Relaxed structures from a DFT study of CH2C(O)CHCO adsorbed on Rh(111)

They can include metastable forms and reference structures, such as a clean host or a free molecule. Learned potentials proposed many of the starting structures, and made any amorphous part.

A slab (C4H3O2Rh64), relaxed in rev-vdW-DF2 with the first 32 atoms held:
73
Lattice="10.7803 0 0 -5.3901 9.336 0 0 0 22.5" pbc="T T F"
Rh 0 1.556 6
Rh 2.695 1.556 6
Rh 5.39 1.556 6
Rh 8.085 1.556 6
Rh -1.347 3.89 6
Rh 1.347 3.89 6
Rh 4.043 3.89 6
Rh 6.738 3.89 6
Rh -2.695 6.224 6
Rh 0 6.224 6
Rh 2.695 6.224 6
Rh 5.39 6.224 6
Rh -4.043 8.558 6
Rh -1.348 8.558 6
Rh 1.348 8.558 6
Rh 4.043 8.558 6
Rh 1.347 0.778 8.2
Rh 4.043 0.778 8.2
Rh 6.738 0.778 8.2
Rh 9.433 0.778 8.2
Rh 0 3.112 8.2
Rh 2.695 3.112 8.2
Rh 5.39 3.112 8.2
Rh 8.085 3.112 8.2
Rh -1.347 5.446 8.2
Rh 1.347 5.446 8.2
Rh 4.043 5.446 8.2
Rh 6.738 5.446 8.2
Rh -2.695 7.78 8.2
Rh 0 7.78 8.2
Rh 2.695 7.78 8.2
Rh 5.39 7.78 8.2
Rh 0.001 0.002 10.359
Rh 8.073 0.001 10.357
Rh -1.351 2.347 10.372
Rh 4.034 2.334 10.361
Rh 6.732 2.334 10.358
Rh 1.337 2.355 10.385
Rh -2.685 4.672 10.381
Rh -0.016 4.67 10.374
Rh 2.665 4.659 10.391
Rh 5.389 4.667 10.365
Rh -4.039 6.999 10.359
Rh -1.36 6.994 10.361
Rh 1.332 6.993 10.373
Rh 4.036 6.994 10.363
Rh -2.694 9.332 10.376
Rh -0.025 9.323 10.391
Rh -0.01 1.519 12.515
Rh 8.068 1.531 12.515
Rh 2.691 1.562 12.523
Rh 5.389 1.567 12.525
Rh 4.049 3.892 12.527
Rh 6.706 3.894 12.528
Rh 2.713 6.232 12.522
Rh 5.398 6.224 12.532
Rh 4.033 8.549 12.524
Rh -4.079 8.56 12.519
Rh 1.366 8.566 12.519
Rh -1.402 3.841 12.63
Rh 1.357 3.869 12.619
Rh 0.031 6.24 12.568
Rh -1.376 8.605 12.589
Rh -2.709 6.216 12.653
C -1.449 6.697 14.187
O 0.803 3.78 14.601
C -0.388 4.368 14.617
C -0.373 5.845 14.637
O -1.535 7.925 14.57
C -1.584 3.6 14.765
H -1.462 2.554 15.059
H 8.303 4.1 15.146
H 0.383 6.298 15.29

A slab (C4H3O2Rh64), relaxed in rev-vdW-DF2 with the first 32 atoms held:
73
Lattice="10.7803 0 0 -5.3901 9.336 0 0 0 22.5" pbc="T T F"
Rh 0 1.556 6
Rh 2.695 1.556 6
Rh 5.39 1.556 6
Rh 8.085 1.556 6
Rh -1.347 3.89 6
Rh 1.347 3.89 6
Rh 4.043 3.89 6
Rh 6.738 3.89 6
Rh -2.695 6.224 6
Rh 0 6.224 6
Rh 2.695 6.224 6
Rh 5.39 6.224 6
Rh -4.043 8.558 6
Rh -1.348 8.558 6
Rh 1.348 8.558 6
Rh 4.043 8.558 6
Rh 1.347 0.778 8.2
Rh 4.043 0.778 8.2
Rh 6.738 0.778 8.2
Rh 9.433 0.778 8.2
Rh 0 3.112 8.2
Rh 2.695 3.112 8.2
Rh 5.39 3.112 8.2
Rh 8.085 3.112 8.2
Rh -1.347 5.446 8.2
Rh 1.347 5.446 8.2
Rh 4.043 5.446 8.2
Rh 6.738 5.446 8.2
Rh -2.695 7.78 8.2
Rh 0 7.78 8.2
Rh 2.695 7.78 8.2
Rh 5.39 7.78 8.2
Rh 0.007 0.009 10.381
Rh 2.688 0.017 10.373
Rh 5.384 0.006 10.363
Rh -1.343 2.328 10.373
Rh 1.342 2.324 10.388
Rh 4.032 2.336 10.361
Rh 6.732 2.334 10.36
Rh -0.005 4.665 10.362
Rh 2.686 4.668 10.363
Rh 5.378 4.678 10.363
Rh 8.078 4.672 10.363
Rh -4.051 7.017 10.369
Rh -1.358 7.012 10.362
Rh 1.345 7.008 10.361
Rh 4.042 7.031 10.393
Rh 2.714 9.334 10.392
Rh 5.374 1.568 12.524
Rh 8.028 1.587 12.517
Rh -1.376 3.923 12.521
Rh 1.345 3.915 12.53
Rh 4.024 3.891 12.527
Rh 6.715 3.901 12.525
Rh -2.702 6.222 12.523
Rh -0.007 6.229 12.524
Rh 2.678 6.223 12.525
Rh 5.387 6.208 12.525
Rh -1.331 8.546 12.53
Rh 1.324 8.561 12.526
Rh -0.045 1.618 12.624
Rh -4.021 8.545 12.571
Rh 4.019 8.555 12.611
Rh 2.692 1.559 12.681
C 2.473 0.81 14.548
C -0.034 0.422 14.607
O 4.34 8.91 14.602
C -4.057 9.18 14.575
C -0.264 1.829 14.754
H 9.501 2.12 15.041
H 0.532 2.452 15.168
H -3.916 8.316 15.242
O 3.249 1.085 15.43

A slab (C4H3O2Rh64), relaxed in rev-vdW-DF2 with the first 32 atoms held:
73
Lattice="10.7803 0 0 -5.3901 9.336 0 0 0 22.5" pbc="T T F"
Rh 0 1.556 6
Rh 2.695 1.556 6
Rh 5.39 1.556 6
Rh 8.085 1.556 6
Rh -1.347 3.89 6
Rh 1.347 3.89 6
Rh 4.043 3.89 6
Rh 6.738 3.89 6
Rh -2.695 6.224 6
Rh 0 6.224 6
Rh 2.695 6.224 6
Rh 5.39 6.224 6
Rh -4.043 8.558 6
Rh -1.348 8.558 6
Rh 1.348 8.558 6
Rh 4.043 8.558 6
Rh 1.347 0.778 8.2
Rh 4.043 0.778 8.2
Rh 6.738 0.778 8.2
Rh 9.433 0.778 8.2
Rh 0 3.112 8.2
Rh 2.695 3.112 8.2
Rh 5.39 3.112 8.2
Rh 8.085 3.112 8.2
Rh -1.347 5.446 8.2
Rh 1.347 5.446 8.2
Rh 4.043 5.446 8.2
Rh 6.738 5.446 8.2
Rh -2.695 7.78 8.2
Rh 0 7.78 8.2
Rh 2.695 7.78 8.2
Rh 5.39 7.78 8.2
Rh -0.007 0.015 10.374
Rh 2.689 0.028 10.387
Rh 5.389 0.006 10.359
Rh 8.084 0.018 10.378
Rh 1.333 2.346 10.372
Rh 4.033 2.332 10.374
Rh 6.748 2.333 10.38
Rh 9.428 2.335 10.387
Rh -2.687 4.66 10.371
Rh -0.013 4.655 10.385
Rh 2.679 4.664 10.368
Rh 5.383 4.664 10.356
Rh -1.354 7.007 10.365
Rh 1.341 7.006 10.362
Rh 4.027 7.009 10.361
Rh 6.731 7.011 10.353
Rh 5.4 1.558 12.522
Rh 4.042 3.91 12.518
Rh 6.688 3.921 12.516
Rh 0.007 6.241 12.531
Rh 2.674 6.215 12.53
Rh 5.37 6.232 12.521
Rh -2.726 6.256 12.516
Rh -4.049 8.535 12.516
Rh -1.341 8.546 12.524
Rh 4.032 8.53 12.521
Rh 1.342 8.563 12.525
Rh -0.013 1.509 12.589
Rh 2.752 1.546 12.589
Rh -1.39 3.967 12.551
Rh 8.062 1.555 12.658
Rh 1.328 3.894 12.669
C 1.165 2.547 14.205
O 2.294 2.042 14.571
O -1.479 3.87 14.594
C -0.061 1.941 14.693
C -1.38 2.572 14.683
C 8.209 1.754 14.794
H 8.344 0.75 15.211
H 7.323 2.283 15.161
H 0.064 1.046 15.313

A slab (C4H3O2Rh64), relaxed in rev-vdW-DF2 with the first 32 atoms held:
73
Lattice="10.7803 0 0 -5.3901 9.336 0 0 0 22.5" pbc="T T F"
Rh 0 1.556 6
Rh 2.695 1.556 6
Rh 5.39 1.556 6
Rh 8.085 1.556 6
Rh -1.347 3.89 6
Rh 1.347 3.89 6
Rh 4.043 3.89 6
Rh 6.738 3.89 6
Rh -2.695 6.224 6
Rh 0 6.224 6
Rh 2.695 6.224 6
Rh 5.39 6.224 6
Rh -4.043 8.558 6
Rh -1.348 8.558 6
Rh 1.348 8.558 6
Rh 4.043 8.558 6
Rh 1.347 0.778 8.2
Rh 4.043 0.778 8.2
Rh 6.738 0.778 8.2
Rh 9.433 0.778 8.2
Rh 0 3.112 8.2
Rh 2.695 3.112 8.2
Rh 5.39 3.112 8.2
Rh 8.085 3.112 8.2
Rh -1.347 5.446 8.2
Rh 1.347 5.446 8.2
Rh 4.043 5.446 8.2
Rh 6.738 5.446 8.2
Rh -2.695 7.78 8.2
Rh 0 7.78 8.2
Rh 2.695 7.78 8.2
Rh 5.39 7.78 8.2
Rh 2.676 0.001 10.366
Rh 5.387 0.005 10.363
Rh 8.096 0.011 10.392
Rh 1.329 2.326 10.374
Rh 4.038 2.332 10.363
Rh 6.754 2.329 10.383
Rh 9.426 2.327 10.387
Rh -0.01 4.666 10.36
Rh 2.69 4.669 10.358
Rh 5.391 4.674 10.366
Rh 8.081 4.672 10.363
Rh -1.359 7.01 10.362
Rh 1.344 7.012 10.359
Rh 4.04 7.017 10.377
Rh 6.73 7.013 10.365
Rh 5.383 9.333 10.394
Rh 2.712 1.585 12.518
Rh 5.375 1.567 12.526
Rh -1.358 3.938 12.522
Rh 1.342 3.911 12.521
Rh 4.039 3.898 12.529
Rh 6.727 3.909 12.528
Rh -2.706 6.249 12.53
Rh -0.006 6.232 12.525
Rh 2.678 6.204 12.516
Rh 5.389 6.215 12.524
Rh -1.357 8.564 12.528
Rh 1.296 8.558 12.521
Rh 0.02 1.592 12.587
Rh 8.063 1.596 12.648
Rh 3.998 8.516 12.558
Rh -4.043 8.578 12.694
C 9.477 0.599 14.649
C 0.09 1.058 14.623
O 3.854 8.646 14.597
C -4.255 9.319 14.564
C 8.363 1.523 14.763
H 8.605 2.524 15.138
H 7.459 1.084 15.2
H 0.345 1.911 15.265
O -3.516 8.961 15.446

A slab (C4H3O2Rh64), relaxed in rev-vdW-DF2 with the first 32 atoms held:
73
Lattice="10.7803 0 0 -5.3901 9.336 0 0 0 22.5" pbc="T T F"
Rh 0 1.556 6
Rh 2.695 1.556 6
Rh 5.39 1.556 6
Rh 8.085 1.556 6
Rh -1.347 3.89 6
Rh 1.347 3.89 6
Rh 4.043 3.89 6
Rh 6.738 3.89 6
Rh -2.695 6.224 6
Rh 0 6.224 6
Rh 2.695 6.224 6
Rh 5.39 6.224 6
Rh -4.043 8.558 6
Rh -1.348 8.558 6
Rh 1.348 8.558 6
Rh 4.043 8.558 6
Rh 1.347 0.778 8.2
Rh 4.043 0.778 8.2
Rh 6.738 0.778 8.2
Rh 9.433 0.778 8.2
Rh 0 3.112 8.2
Rh 2.695 3.112 8.2
Rh 5.39 3.112 8.2
Rh 8.085 3.112 8.2
Rh -1.347 5.446 8.2
Rh 1.347 5.446 8.2
Rh 4.043 5.446 8.2
Rh 6.738 5.446 8.2
Rh -2.695 7.78 8.2
Rh 0 7.78 8.2
Rh 2.695 7.78 8.2
Rh 5.39 7.78 8.2
Rh -1.346 7.004 10.349
Rh 2.69 0.004 10.356
Rh 10.758 0.012 10.363
Rh 4.042 2.329 10.364
Rh 6.74 2.328 10.368
Rh 9.424 2.338 10.372
Rh 1.337 2.368 10.406
Rh -2.689 4.664 10.369
Rh -0.012 4.672 10.38
Rh 2.683 4.673 10.355
Rh 5.392 4.664 10.363
Rh 1.339 7.006 10.374
Rh 4.015 6.995 10.389
Rh 6.734 7.002 10.355
Rh 0.008 9.325 10.379
Rh 2.675 9.329 10.388
Rh 2.692 1.546 12.531
Rh 5.393 1.539 12.534
Rh -0.004 1.55 12.531
Rh 8.072 1.55 12.541
Rh 4.084 3.852 12.514
Rh 6.74 3.882 12.532
Rh -2.751 6.247 12.51
Rh 2.756 6.185 12.542
Rh 5.403 6.224 12.521
Rh -4.062 8.567 12.521
Rh -1.391 8.584 12.511
Rh 4.045 8.554 12.525
Rh 1.392 3.89 12.597
Rh -0.1 6.25 12.558
Rh -1.351 3.866 12.699
Rh 1.34 8.527 12.699
O 1.888 5.391 14.306
C 0.868 6.26 14.504
C -0.845 4.315 14.581
C -0.481 5.767 14.609
C 1.199 7.69 14.678
H -1.222 6.402 15.107
H 2.189 7.849 15.125
H 0.411 8.265 15.18
O -0.943 3.551 15.508
